Relaxed point defects in YLaO3 (Ibca)

Each is one defect in a periodic cell, named by the atoms that it adds and removes. Nearby atoms may have rearranged, and its site needn't be the most stable one. Unless it was free, the lattice is the bulk crystal's, which may come from another functional.

O in place of one Y atom (La16O49Y15, charge -2, atomic moments summing to 0.9 μB), loosely relaxed in r2SCAN:
80
Lattice="0 0 10.9502 -10.9592 0 0 0 -11.0923 0" pbc="T T T"
La -2.726 -10.757 0.03
La -8.221 -5.891 0.01
La -8.179 -0.375 0.019
La -2.613 -5.234 0.076
Y -5.449 -8.284 0.325
Y -10.913 -2.785 0.437
O -10.887 -6.454 0.714
O -6.733 -9.927 0.836
O -3.749 -6.952 1.238
O -1.594 -1.406 1.224
O -1.165 -9.341 1.265
O -9.87 -7.307 1.337
O -9.281 -4.141 1.302
O -4.205 -3.807 1.304
O -6.672 -1.878 1.294
O -6.653 -6.672 1.398
O -4.045 -9.784 1.707
O -9.595 -1.323 1.715
O -1.287 -4.155 1.799
La -5.774 -11.062 2.699
Y -2.721 -8.323 2.748
La -5.172 -5.58 2.719
La -0.271 -11.064 2.775
Y -8.174 -2.773 2.778
Y -2.731 -2.761 2.763
La -10.638 -5.474 2.933
O -1.385 -6.852 3.784
O -6.789 -4.253 3.823
O -4.141 -1.334 3.787
O -9.767 -9.937 4.062
O -4.276 -7.3 4.203
O -1.203 -1.756 4.225
O -1.703 -9.706 4.258
O -3.836 -4.135 4.279
O -9.706 -3.675 4.258
O -7.093 -1.444 4.262
O -6.308 -9.68 4.417
O -9.697 -6.688 4.72
Y -5.468 -2.774 5.103
Y -0.004 -8.369 5.173
La -8.151 -10.714 5.451
La -2.742 -5.909 5.477
La -8.186 -5.195 5.528
La -2.772 -0.368 5.48
Y -5.431 -8.364 5.882
Y -10.928 -2.74 5.896
O -3.833 -9.734 6.739
O -7.066 -6.973 6.689
O -1.6 -4.148 6.701
O -9.278 -1.398 6.732
O -1.25 -7.353 6.773
O -6.635 -3.782 6.811
O -4.257 -1.791 6.799
O -9.743 -9.344 6.853
O -4.118 -6.867 7.166
O -9.599 -4.209 7.21
O -1.331 -1.318 7.192
O -6.798 -9.791 7.264
Y -8.196 -8.343 8.229
Y -2.749 -8.343 8.196
La -5.755 -5.573 8.236
La -0.298 -5.591 8.175
Y -8.19 -2.782 8.233
Y -2.71 -2.801 8.246
La -10.598 -0.026 8.231
La -5.157 -0.019 8.269
O -9.616 -6.917 9.222
O -1.343 -9.811 9.252
O -4.078 -4.281 9.308
O -6.781 -1.384 9.286
O -6.675 -7.307 9.598
O -1.704 -6.962 9.615
O -4.224 -9.34 9.655
O -7.098 -4.184 9.748
O -1.149 -3.81 9.693
O -9.733 -1.81 9.68
O -9.342 -9.723 9.763
O -3.827 -1.443 9.767
Y -0.08 -8.374 10.473
Y -5.446 -2.837 10.605

O in place of one Y atom (La16O49Y15, charge -4, atomic moments summing to 0.9 μB), loosely relaxed in r2SCAN:
80
Lattice="0 0 10.9502 -10.9592 0 0 0 -11.0923 0" pbc="T T T"
La -2.704 -10.74 0.023
La -8.28 -5.943 0.019
La -8.185 -0.361 0.029
La -2.518 -5.254 0.123
Y -5.44 -8.28 0.325
O -0.153 -6.114 0.418
Y -10.902 -2.811 0.465
O -6.709 -9.934 0.819
O -1.591 -1.389 1.23
O -1.193 -9.32 1.294
O -9.65 -7.445 1.319
O -3.726 -6.959 1.259
O -9.22 -4.116 1.296
O -4.191 -3.795 1.319
O -6.671 -1.883 1.299
O -6.594 -6.642 1.369
O -4.042 -9.801 1.709
O -9.593 -1.318 1.732
O -1.268 -4.105 1.891
La -5.781 -11.076 2.696
La -10.609 -5.647 2.741
La -5.157 -5.572 2.719
La -0.273 -11.05 2.772
Y -2.735 -8.334 2.769
Y -8.193 -2.795 2.787
Y -2.724 -2.75 2.774
O -1.386 -6.878 3.785
O -6.793 -4.268 3.832
O -4.148 -1.325 3.808
O -9.773 -9.971 4.09
O -4.281 -7.301 4.208
O -1.2 -1.733 4.238
O -1.709 -9.717 4.277
O -3.833 -4.127 4.299
O -9.717 -3.708 4.252
O -7.09 -1.455 4.276
O -6.311 -9.684 4.407
O -9.648 -6.751 4.66
Y -5.482 -2.79 5.115
Y -10.945 -8.366 5.173
La -8.152 -10.733 5.457
La -2.715 -5.908 5.465
La -8.234 -5.222 5.514
La -2.773 -0.377 5.496
Y -5.442 -8.364 5.876
Y -10.928 -2.757 5.89
O -3.854 -9.746 6.726
O -7.065 -6.984 6.685
O -1.607 -4.148 6.721
O -9.288 -1.408 6.744
O -1.226 -7.336 6.77
O -6.655 -3.789 6.809
O -4.283 -1.787 6.808
O -9.742 -9.368 6.86
O -4.117 -6.868 7.139
O -9.623 -4.217 7.218
O -1.337 -1.307 7.203
O -6.796 -9.812 7.257
Y -8.2 -8.361 8.233
Y -2.738 -8.355 8.173
La -5.761 -5.581 8.239
Y -8.2 -2.802 8.248
La -0.317 -5.572 8.266
Y -2.72 -2.799 8.269
La -10.608 -0.005 8.273
La -5.161 -0.018 8.283
O -9.596 -6.917 9.131
O -1.334 -9.785 9.269
O -4.087 -4.283 9.3
O -6.793 -1.383 9.288
O -4.219 -9.343 9.649
O -6.663 -7.339 9.586
O -1.82 -6.963 9.553
O -7.092 -4.186 9.735
O -1.188 -3.709 9.694
O -9.727 -1.811 9.701
O -9.336 -9.708 9.781
O -3.841 -1.438 9.782
Y -0.062 -8.217 10.6
Y -5.445 -2.859 10.609

La in place of one O atom (La17O47Y16, charge +1), loosely relaxed in r2SCAN:
80
Lattice="0 0 10.9502 -10.9592 0 0 0 -11.0923 0" pbc="T T T"
La -8.238 -5.856 0.024
Y -5.494 -8.292 0.097
Y -0.002 -2.78 0.329
O -6.909 -9.699 1.13
O -0.964 -9.456 1.22
O -9.384 -4.148 1.217
O -1.579 -1.442 1.221
O -9.885 -7.221 1.25
O -3.923 -7.027 1.336
O -4.254 -3.722 1.253
O -6.743 -1.924 1.271
O -1.375 -4.244 1.638
O -9.599 -1.32 1.641
O -3.881 -9.918 1.8
O -6.901 -6.931 1.827
Y -2.288 -8.342 2.482
Y -8.549 -8.3 2.625
La -5.235 -5.312 2.678
Y -8.295 -2.794 2.742
Y -2.718 -2.775 2.738
La -5.804 -0.285 2.652
La -10.716 -5.467 2.765
La -0.264 -0.115 2.781
La -5.294 -8.586 3.069
O -9.591 -9.821 3.834
O -1.405 -6.833 3.813
O -6.869 -4.185 3.803
O -4.169 -1.448 3.771
O -1.581 -9.652 4.194
O -9.419 -6.98 4.216
O -3.871 -4.151 4.233
O -9.797 -3.785 4.191
O -1.24 -1.77 4.189
O -7.175 -1.436 4.229
O -4.758 -6.974 4.524
Y -5.502 -2.767 5.13
Y -0.016 -8.326 5.163
La -2.869 -0.265 5.401
La -8.156 -10.761 5.497
La -2.815 -5.89 5.506
La -8.223 -5.24 5.462
Y -0.038 -2.76 5.851
Y -5.437 -8.281 6.281
O -1.654 -4.147 6.675
O -9.325 -1.392 6.665
O -9.749 -9.337 6.77
O -1.192 -7.29 6.784
O -7.18 -6.904 6.805
O -6.72 -3.778 6.756
O -4.28 -1.774 6.755
O -3.736 -9.676 6.864
O -9.635 -4.227 7.137
O -1.361 -1.288 7.128
O -6.835 -9.743 7.275
O -4.085 -6.838 7.358
Y -8.279 -8.291 8.219
La -5.825 -5.458 8.226
La -0.316 -5.523 8.205
Y -8.251 -2.774 8.187
Y -2.732 -2.754 8.166
La -10.66 -0.016 8.185
La -5.142 -0.046 8.218
Y -2.656 -8.324 8.272
O -1.287 -9.78 9.286
O -9.62 -6.825 9.287
O -4.146 -4.192 9.262
O -6.82 -1.344 9.255
O -6.718 -7.242 9.644
O -1.223 -3.788 9.642
O -9.76 -1.761 9.632
O -9.299 -9.687 9.736
O -4.221 -9.365 9.673
O -7.137 -4.132 9.736
O -3.834 -1.41 9.709
O -1.606 -6.944 9.799
Y -10.92 -8.321 10.501
Y -5.476 -2.768 10.536
La -2.676 -10.837 10.933
La -2.76 -5.184 10.92
La -8.213 -0.365 10.905

La in place of one O atom (La17O47Y16, charge +3), loosely relaxed in r2SCAN:
80
Lattice="0 0 10.9502 -10.9592 0 0 0 -11.0923 0" pbc="T T T"
Y -5.426 -8.288 0.031
La -8.259 -5.842 0.008
Y 0.001 -2.78 0.337
O -9.376 -4.155 1.231
O -1.585 -1.418 1.231
O -6.998 -9.678 1.316
O -1.008 -9.408 1.261
O -9.936 -7.202 1.25
O -3.978 -6.995 1.259
O -4.242 -3.66 1.261
O -6.748 -1.948 1.256
O -1.372 -4.23 1.647
O -9.6 -1.329 1.655
O -3.959 -9.816 1.804
O -6.92 -6.926 1.908
Y -8.672 -8.29 2.576
Y -2.332 -8.342 2.55
La -5.738 -0.437 2.588
La -5.204 -5.252 2.664
La -10.726 -5.442 2.789
Y -8.306 -2.804 2.762
Y -2.676 -2.775 2.754
La -0.26 -0.112 2.79
La -5.523 -8.533 2.92
O -9.595 -9.818 3.842
O -1.4 -6.829 3.813
O -6.85 -4.189 3.81
O -4.121 -1.395 3.805
O -1.591 -9.655 4.195
O -9.422 -6.979 4.213
O -3.875 -4.151 4.241
O -9.777 -3.782 4.209
O -1.205 -1.778 4.205
O -7.109 -1.42 4.219
O -4.608 -7.143 4.397
Y -0.014 -8.328 5.17
Y -5.49 -2.779 5.156
La -8.196 -10.782 5.509
La -2.792 -5.888 5.511
La -8.221 -5.232 5.466
La -2.761 -0.315 5.457
Y -0.011 -2.776 5.875
Y -5.438 -8.268 6.257
O -1.646 -4.156 6.681
O -9.311 -1.4 6.684
O -3.777 -9.686 6.785
O -9.752 -9.334 6.78
O -1.198 -7.295 6.779
O -7.146 -6.916 6.786
O -6.712 -3.769 6.763
O -4.262 -1.771 6.759
O -9.619 -4.238 7.148
O -1.343 -1.298 7.143
O -6.831 -9.756 7.231
O -4.096 -6.841 7.32
Y -8.28 -8.303 8.21
Y -2.649 -8.332 8.227
La -0.314 -5.522 8.212
La -5.817 -5.449 8.21
Y -8.245 -2.777 8.205
Y -2.718 -2.767 8.191
La -5.154 -0.068 8.191
La -10.633 -0.014 8.198
O -1.303 -9.794 9.289
O -9.615 -6.83 9.292
O -4.14 -4.2 9.272
O -6.823 -1.326 9.274
O -4.231 -9.393 9.637
O -6.701 -7.239 9.657
O -7.131 -4.15 9.742
O -1.214 -3.79 9.65
O -9.749 -1.747 9.656
O -3.833 -1.393 9.72
O -9.292 -9.678 9.755
O -1.633 -6.953 9.767
Y -10.948 -8.316 10.491
Y -5.473 -2.773 10.505
La -2.669 -10.826 10.929
La -2.739 -5.177 10.919
La -8.232 -0.362 10.926

La in place of one O atom (La17O47Y16, charge +5), loosely relaxed in r2SCAN:
80
Lattice="0 0 10.9502 -10.9592 0 0 0 -11.0923 0" pbc="T T T"
La -2.681 -10.751 -0.001
Y -5.438 -8.282 0.232
Y -0.038 -2.746 0.34
O -6.922 -2.108 1.081
O -9.934 -7.133 1.19
O -3.951 -6.908 1.213
O -9.397 -4.139 1.218
O -1.142 -9.306 1.302
O -1.659 -1.382 1.271
O -6.922 -9.856 1.431
O -4.347 -3.479 1.36
O -1.389 -4.225 1.637
O -9.667 -1.299 1.654
O -4.176 -9.735 1.967
O -6.777 -7.232 2.143
La -5.402 -0.934 2.179
Y -8.747 -8.254 2.494
Y -2.534 -8.265 2.684
La -5.21 -5.388 2.71
Y -8.348 -2.777 2.702
La -10.739 -5.427 2.774
Y -2.609 -2.82 2.82
La -0.311 -0.038 2.778
La -5.841 -9.075 3.3
O -9.491 -9.815 3.803
O -1.396 -6.796 3.85
O -6.834 -4.115 3.766
O -4.023 -1.381 3.859
O -6.862 -1.156 3.987
O -1.563 -9.626 4.248
O -4.495 -7.507 4.245
O -9.388 -6.979 4.164
O -9.771 -3.769 4.195
O -1.158 -1.749 4.219
O -3.91 -4.215 4.269
Y -5.451 -2.738 5.142
Y -10.957 -8.302 5.183
La -8.209 -5.183 5.439
La -8.263 -10.893 5.491
La -2.731 -5.858 5.538
La -2.691 -0.301 5.508
Y -0.016 -2.78 5.873
Y -5.29 -8.162 6.297
O -9.317 -1.397 6.648
O -7.08 -6.905 6.729
O -1.653 -4.139 6.683
O -6.711 -3.715 6.732
O -3.754 -9.648 6.808
O -9.707 -9.366 6.76
O -1.174 -7.283 6.808
O -4.267 -1.717 6.78
O -6.751 -9.74 6.907
O -9.611 -4.224 7.121
O -1.324 -1.301 7.167
O -4.063 -6.795 7.348
La -10.642 -11.089 8.219
Y -8.25 -8.31 8.178
La -0.297 -5.486 8.231
La -5.847 -5.436 8.202
Y -8.263 -2.761 8.197
Y -2.726 -2.735 8.211
La -5.158 -0.017 8.207
Y -2.63 -8.3 8.291
O -9.575 -6.831 9.243
O -6.845 -1.286 9.228
O -1.308 -9.784 9.325
O -4.164 -4.189 9.258
O -9.774 -1.728 9.646
O -4.254 -9.353 9.719
O -6.695 -7.256 9.726
O -7.181 -4.158 9.667
O -1.237 -3.755 9.651
O -9.276 -9.641 9.755
O -1.611 -6.904 9.77
O -3.878 -1.347 9.761
Y -5.517 -2.807 10.398
Y -0.015 -8.286 10.509
La -8.287 -5.808 10.89
La -2.761 -5.155 10.916
La -8.262 -0.365 10.941

La in place of one O atom (La17O47Y16, charge -1, atomic moments summing to 0.8 μB), loosely relaxed in r2SCAN:
80
Lattice="0 0 10.9502 -10.9592 0 0 0 -11.0923 0" pbc="T T T"
La -2.751 -10.824 0.004
La -2.779 -5.219 0.012
La -8.255 -0.4 0.01
Y -5.43 -8.314 0.301
Y -0.055 -2.803 0.381
O -7.037 -9.725 1.076
O -3.885 -6.953 1.21
O -9.363 -4.117 1.226
O -1.176 -9.42 1.307
O -4.336 -3.84 1.3
O -6.68 -1.744 1.275
O -1.648 -1.443 1.261
O -9.808 -7.255 1.359
O -6.813 -6.921 1.518
O -4.133 -9.781 1.607
O -1.349 -4.279 1.729
O -9.641 -1.275 1.717
Y -8.242 -8.418 2.424
Y -2.705 -8.333 2.646
La -5.75 -11.074 2.709
Y -2.8 -2.84 2.74
Y -8.218 -2.738 2.692
La -10.658 -5.537 2.842
La -0.345 -0.056 2.809
La -5.308 -5.679 2.892
O -6.779 -4.06 3.713
O -1.305 -6.949 3.78
O -4.165 -1.348 3.773
O -9.633 -9.511 3.881
O -1.841 -9.777 4.125
O -6.706 -9.308 4.1
O -4.099 -7.411 4.124
O -9.741 -3.6 4.177
O -1.304 -1.885 4.198
O -7.124 -1.339 4.229
O -3.88 -4.195 4.272
Y -5.47 -2.744 5.062
Y -0.324 -8.516 5.252
La -8.282 -10.874 5.455
La -8.139 -7.711 5.485
La -2.711 -5.903 5.478
La -8.253 -4.885 5.48
La -2.707 -0.421 5.512
O -6.308 -6.393 5.748
Y -5.177 -8.368 5.752
Y -0.048 -2.747 5.907
O -3.763 -9.772 6.75
O -1.659 -4.198 6.719
O -1.336 -7.422 6.826
O -6.772 -3.559 6.77
O -4.274 -1.786 6.773
O -9.304 -1.362 6.764
O -9.671 -9.217 6.858
O -6.828 -9.556 7.044
O -4.088 -6.928 7.216
O -9.711 -4.07 7.256
O -1.354 -1.42 7.261
La -5.808 -5.527 8.042
La -0.217 -5.66 8.124
La -10.721 -11.057 8.188
Y -2.746 -2.851 8.243
La -5.2 -0.021 8.184
Y -2.759 -8.349 8.289
Y -8.272 -2.732 8.282
Y -8.255 -8.429 8.547
O -4.199 -4.283 9.243
O -1.365 -9.801 9.337
O -6.851 -1.273 9.274
O -9.654 -6.919 9.447
O -4.306 -9.409 9.635
O -6.648 -7.265 9.567
O -7.118 -4.126 9.711
O -1.225 -3.828 9.689
O -9.824 -1.741 9.7
O -3.895 -1.442 9.722
O -1.643 -6.971 9.762
O -9.438 -9.731 9.868
Y -5.49 -2.814 10.583
Y -0.076 -8.321 10.652
La -8.219 -5.812 10.947

La in place of one O atom (La17O47Y16, charge -3), loosely relaxed in r2SCAN:
80
Lattice="0 0 10.9502 -10.9592 0 0 0 -11.0923 0" pbc="T T T"
La -2.735 -10.832 0.001
La -2.789 -5.233 0.011
La -8.268 -0.373 0.008
Y -5.426 -8.316 0.288
Y -0.064 -2.807 0.385
O -7.021 -9.719 1.067
O -3.888 -6.962 1.212
O -9.371 -4.11 1.223
O -1.169 -9.424 1.31
O -4.359 -3.853 1.29
O -6.694 -1.733 1.277
O -1.661 -1.452 1.276
O -9.819 -7.247 1.357
O -6.785 -6.922 1.463
O -4.128 -9.795 1.592
O -1.362 -4.287 1.718
O -9.654 -1.264 1.716
Y -8.252 -8.383 2.425
Y -2.699 -8.334 2.634
La -5.759 -11.066 2.719
Y -2.831 -2.866 2.742
Y -8.23 -2.728 2.703
La -10.648 -5.547 2.856
La -0.339 -0.081 2.868
La -5.38 -5.719 2.953
O -6.765 -4.022 3.707
O -9.633 -9.436 3.842
O -1.306 -6.955 3.772
O -4.182 -1.356 3.766
O -1.881 -9.782 4.109
O -6.681 -9.321 4.104
O -4.087 -7.436 4.124
O -9.748 -3.584 4.178
O -1.372 -1.973 4.193
O -7.146 -1.329 4.227
O -3.903 -4.212 4.282
Y -5.484 -2.735 5.068
Y -0.304 -8.55 5.247
La -8.35 -10.867 5.437
La -8.132 -7.69 5.432
La -2.702 -5.906 5.473
La -8.272 -4.888 5.506
La -2.665 -0.431 5.522
O -6.252 -6.379 5.672
Y -5.168 -8.391 5.759
Y -0.019 -2.67 5.887
O -1.67 -4.204 6.716
O -3.737 -9.788 6.755
O -1.336 -7.437 6.816
O -6.752 -3.555 6.792
O -4.259 -1.799 6.777
O -9.217 -1.342 6.839
O -9.65 -9.203 6.855
O -6.78 -9.538 7.08
O -4.085 -6.942 7.217
O -9.745 -4.019 7.265
O -1.353 -1.438 7.325
La -5.831 -5.541 8.01
La -0.168 -5.677 8.079
La -10.711 -11.042 8.154
Y -2.742 -2.878 8.242
La -5.212 -0.025 8.167
Y -2.748 -8.357 8.287
Y -8.266 -2.734 8.302
Y -8.256 -8.365 8.491
O -1.357 -9.804 9.338
O -4.211 -4.297 9.251
O -6.844 -1.269 9.301
O -9.681 -6.901 9.496
O -4.296 -9.421 9.626
O -6.635 -7.264 9.56
O -7.107 -4.127 9.733
O -1.231 -3.829 9.703
O -9.82 -1.748 9.722
O -3.897 -1.445 9.729
O -9.432 -9.704 9.849
O -1.654 -6.981 9.755
Y -5.491 -2.814 10.59
Y -0.072 -8.319 10.655
La -8.216 -5.809 10.946

La in place of one O atom (La17O47Y16, charge +2, atomic moments summing to 0.6 μB), loosely relaxed in r2SCAN:
80
Lattice="0 0 10.9502 -10.9592 0 0 0 -11.0923 0" pbc="T T T"
La -8.251 -5.864 0.025
Y -5.487 -8.305 0.084
Y 0.001 -2.786 0.333
O -6.878 -9.723 1.157
O -0.966 -9.448 1.223
O -9.376 -4.157 1.23
O -4.249 -3.693 1.247
O -1.578 -1.437 1.223
O -9.894 -7.221 1.259
O -3.943 -7.019 1.327
O -6.75 -1.939 1.264
O -1.375 -4.244 1.643
O -9.601 -1.326 1.647
O -3.875 -9.911 1.808
O -6.873 -6.958 1.842
Y -2.289 -8.338 2.48
Y -8.569 -8.294 2.632
La -5.782 -0.349 2.606
La -5.232 -5.275 2.667
Y -2.704 -2.774 2.741
La -10.718 -5.46 2.779
Y -8.306 -2.793 2.758
La -0.262 -0.115 2.788
La -5.307 -8.552 3.045
O -9.601 -9.821 3.833
O -1.408 -6.829 3.811
O -6.87 -4.187 3.802
O -4.154 -1.419 3.788
O -1.593 -9.646 4.182
O -9.417 -6.977 4.22
O -3.874 -4.146 4.232
O -9.793 -3.786 4.202
O -1.231 -1.774 4.198
O -7.141 -1.425 4.233
O -4.744 -6.984 4.514
Y -5.498 -2.771 5.136
Y -0.026 -8.326 5.159
La -2.815 -0.288 5.422
La -8.191 -10.767 5.5
La -2.809 -5.882 5.509
La -8.218 -5.234 5.466
Y -0.031 -2.767 5.862
Y -5.45 -8.257 6.29
O -1.657 -4.151 6.68
O -9.327 -1.399 6.67
O -3.763 -9.675 6.825
O -9.76 -9.33 6.771
O -1.201 -7.286 6.78
O -7.174 -6.903 6.81
O -6.719 -3.771 6.758
O -4.282 -1.76 6.752
O -9.633 -4.234 7.14
O -1.365 -1.289 7.128
O -6.839 -9.755 7.241
O -4.096 -6.834 7.354
Y -8.285 -8.299 8.214
La -0.319 -5.522 8.212
La -5.831 -5.447 8.218
Y -8.252 -2.777 8.194
Y -2.736 -2.76 8.177
La -10.649 -0.012 8.18
La -5.149 -0.049 8.211
Y -2.656 -8.328 8.258
O -1.29 -9.784 9.279
O -9.617 -6.825 9.289
O -4.148 -4.197 9.269
O -6.827 -1.334 9.258
O -6.712 -7.248 9.648
O -1.227 -3.789 9.647
O -9.759 -1.755 9.64
O -9.293 -9.688 9.738
O -4.225 -9.374 9.659
O -7.14 -4.145 9.744
O -3.838 -1.404 9.71
O -1.616 -6.949 9.794
Y -10.92 -8.323 10.495
Y -5.481 -2.767 10.518
La -2.669 -10.837 10.923
La -2.75 -5.179 10.919
La -8.218 -0.361 10.915

La in place of one O atom (La17O47Y16, charge +4, atomic moments summing to 0.4 μB), loosely relaxed in r2SCAN:
80
Lattice="0 0 10.9502 -10.9592 0 0 0 -11.0923 0" pbc="T T T"
Y -5.455 -8.298 0.05
Y -0.016 -2.778 0.333
O -9.956 -7.186 1.229
O -9.387 -4.15 1.228
O -6.783 -2.004 1.199
O -1.599 -1.418 1.242
O -1.018 -9.398 1.266
O -4.015 -7.027 1.325
O -4.25 -3.612 1.273
O -6.987 -9.718 1.386
O -1.378 -4.244 1.641
O -9.612 -1.329 1.646
O -4.006 -9.799 1.866
O -6.932 -6.954 1.9
Y -8.706 -8.295 2.514
La -5.662 -0.562 2.47
Y -2.339 -8.338 2.57
La -5.214 -5.216 2.643
Y -8.326 -2.802 2.747
La -10.725 -5.437 2.793
Y -2.643 -2.793 2.773
La -0.264 -0.107 2.785
La -5.559 -8.511 2.985
O -9.555 -9.824 3.828
O -1.393 -6.827 3.823
O -6.848 -4.153 3.809
O -4.09 -1.393 3.819
O -1.568 -9.654 4.209
O -9.392 -6.993 4.182
O -3.886 -4.163 4.241
O -9.775 -3.771 4.205
O -1.189 -1.776 4.212
O -7.037 -1.343 4.159
O -4.6 -7.168 4.433
Y 0.001 -8.317 5.171
Y -5.473 -2.764 5.165
La -8.181 -10.784 5.506
La -2.769 -5.88 5.524
La -8.232 -5.221 5.454
La -2.735 -0.321 5.477
Y -0.008 -2.78 5.879
Y -5.415 -8.24 6.303
O -1.647 -4.146 6.688
O -9.301 -1.377 6.655
O -3.781 -9.681 6.778
O -9.742 -9.354 6.771
O -1.192 -7.303 6.787
O -7.145 -6.908 6.775
O -6.713 -3.758 6.753
O -4.253 -1.767 6.77
O -9.62 -4.229 7.142
O -6.82 -9.751 7.2
O -1.331 -1.306 7.151
O -4.095 -6.845 7.349
Y -8.289 -8.296 8.203
Y -2.64 -8.332 8.241
La -0.314 -5.519 8.203
La -5.823 -5.438 8.215
Y -8.248 -2.768 8.191
Y -2.709 -2.765 8.204
La -5.145 -0.073 8.195
La -10.642 -0.019 8.208
O -1.307 -9.799 9.299
O -9.621 -6.83 9.285
O -4.138 -4.206 9.271
O -6.825 -1.323 9.264
O -9.761 -1.756 9.643
O -4.241 -9.392 9.66
O -6.705 -7.251 9.657
O -7.147 -4.151 9.714
O -1.227 -3.806 9.661
O -3.84 -1.386 9.741
O -9.288 -9.668 9.759
O -1.646 -6.948 9.774
Y 0 -8.309 10.485
Y -5.479 -2.795 10.467
La -2.658 -10.817 10.937
La -8.268 -5.824 10.94
La -2.755 -5.185 10.926
La -8.257 -0.379 10.91

La in place of one O atom (La17O47Y16, charge -2, atomic moments summing to 0.3 μB), loosely relaxed in r2SCAN:
80
Lattice="0 0 10.9502 -10.9592 0 0 0 -11.0923 0" pbc="T T T"
La -2.743 -10.825 0.004
La -2.783 -5.228 0.008
La -8.263 -0.399 0.005
Y -5.422 -8.315 0.294
Y -0.056 -2.808 0.382
O -7.026 -9.732 1.06
O -3.89 -6.955 1.208
O -9.366 -4.118 1.23
O -1.173 -9.409 1.31
O -4.355 -3.855 1.292
O -6.688 -1.742 1.279
O -1.653 -1.452 1.268
O -9.804 -7.248 1.357
O -6.807 -6.923 1.51
O -4.131 -9.783 1.603
O -1.355 -4.293 1.724
O -9.65 -1.276 1.706
Y -8.24 -8.427 2.406
Y -2.698 -8.329 2.646
La -5.756 -11.071 2.717
Y -2.817 -2.851 2.738
Y -8.23 -2.731 2.708
La -10.663 -5.542 2.844
La -5.325 -5.691 2.911
La -0.328 -0.077 2.853
O -6.787 -4.057 3.717
O -1.308 -6.948 3.79
O -4.177 -1.354 3.76
O -9.64 -9.433 3.867
O -1.862 -9.79 4.107
O -6.717 -9.317 4.092
O -4.098 -7.417 4.121
O -9.743 -3.626 4.177
O -1.355 -1.938 4.192
O -7.13 -1.342 4.231
O -3.901 -4.198 4.274
Y -5.478 -2.734 5.065
Y -0.338 -8.553 5.276
La -8.333 -10.885 5.43
La -8.136 -7.71 5.46
La -2.714 -5.897 5.477
La -8.251 -4.909 5.498
La -2.683 -0.417 5.529
O -6.286 -6.383 5.71
Y -5.179 -8.373 5.754
Y -0.016 -2.691 5.88
O -3.773 -9.782 6.747
O -1.662 -4.194 6.711
O -1.334 -7.382 6.825
O -6.761 -3.572 6.777
O -4.269 -1.792 6.777
O -9.248 -1.35 6.821
O -9.643 -9.21 6.858
O -6.806 -9.494 7.072
O -4.089 -6.94 7.218
O -9.712 -4.056 7.244
O -1.345 -1.436 7.286
La -5.806 -5.535 8.036
La -0.213 -5.644 8.114
La -10.723 -11.039 8.157
Y -2.745 -2.858 8.235
La -5.206 -0.017 8.178
Y -2.737 -8.367 8.27
Y -8.269 -2.737 8.289
Y -8.251 -8.408 8.535
O -4.202 -4.29 9.243
O -6.846 -1.275 9.285
O -1.353 -9.8 9.357
O -9.659 -6.899 9.453
O -4.299 -9.412 9.629
O -6.64 -7.256 9.574
O -7.106 -4.131 9.721
O -1.229 -3.83 9.692
O -9.816 -1.763 9.714
O -3.895 -1.44 9.724
O -1.645 -6.976 9.757
O -9.431 -9.716 9.865
Y -5.489 -2.81 10.585
Y -0.074 -8.315 10.656
La -8.217 -5.81 10.948

Y in place of one O atom (La16O47Y17, charge +1, atomic moments summing to 1 μB), loosely relaxed in r2SCAN:
80
Lattice="0 0 10.9502 -10.9592 0 0 0 -11.0923 0" pbc="T T T"
La -2.745 -10.785 0.018
La -8.255 -5.875 0.029
Y -5.497 -8.414 0.061
Y -0.015 -2.77 0.341
O -9.41 -4.157 1.215
O -6.827 -2.036 1.215
O -1.627 -1.414 1.236
O -1.138 -9.37 1.304
O -9.916 -7.219 1.264
O -4.038 -7.044 1.3
O -4.255 -3.689 1.257
O -7.051 -9.646 1.565
O -1.395 -4.248 1.641
O -9.632 -1.312 1.662
O -4.112 -9.768 1.881
O -6.927 -6.892 1.853
La -5.696 -0.436 2.519
La -5.221 -5.289 2.645
Y -8.62 -8.288 2.671
Y -2.5 -8.337 2.684
Y -8.318 -2.802 2.748
La -10.739 -5.476 2.774
Y -2.685 -2.791 2.758
La -0.296 -0.072 2.78
Y -5.592 -8.422 2.933
O -1.396 -6.838 3.829
O -6.864 -4.201 3.8
O -4.127 -1.441 3.798
O -9.625 -9.825 3.873
O -3.898 -4.18 4.247
O -9.796 -3.808 4.198
O -1.212 -1.782 4.188
O -7.123 -1.432 4.197
O -1.598 -9.681 4.257
O -4.363 -7.307 4.265
O -9.5 -6.952 4.261
Y -5.513 -2.784 5.148
Y -0.025 -8.344 5.19
La -8.215 -5.287 5.448
La -8.163 -10.786 5.476
La -2.775 -5.89 5.506
La -2.824 -0.312 5.456
Y -0.008 -2.778 5.856
Y -5.436 -8.316 6.138
O -1.626 -4.152 6.68
O -9.308 -1.409 6.674
O -3.77 -9.7 6.822
O -9.752 -9.359 6.797
O -1.184 -7.284 6.79
O -7.136 -6.936 6.813
O -6.703 -3.825 6.756
O -4.293 -1.783 6.769
O -9.622 -4.259 7.13
O -1.345 -1.305 7.134
O -6.819 -9.77 7.203
O -4.103 -6.851 7.244
Y -8.266 -8.332 8.223
Y -2.654 -8.332 8.227
La -5.815 -5.515 8.227
La -0.3 -5.532 8.218
Y -8.237 -2.812 8.189
Y -2.731 -2.764 8.18
La -10.641 -0.03 8.209
La -5.163 -0.026 8.263
O -6.83 -1.4 9.205
O -1.308 -9.807 9.308
O -9.625 -6.866 9.296
O -4.137 -4.223 9.265
O -4.15 -9.274 9.633
O -6.725 -7.31 9.671
O -7.134 -4.188 9.728
O -1.225 -3.806 9.66
O -9.743 -1.769 9.656
O -3.78 -1.408 9.69
O -9.308 -9.704 9.786
O -1.619 -6.948 9.772
Y -0.009 -8.335 10.543
Y -5.479 -2.77 10.498
La -2.763 -5.211 10.918
La -8.186 -0.379 10.922
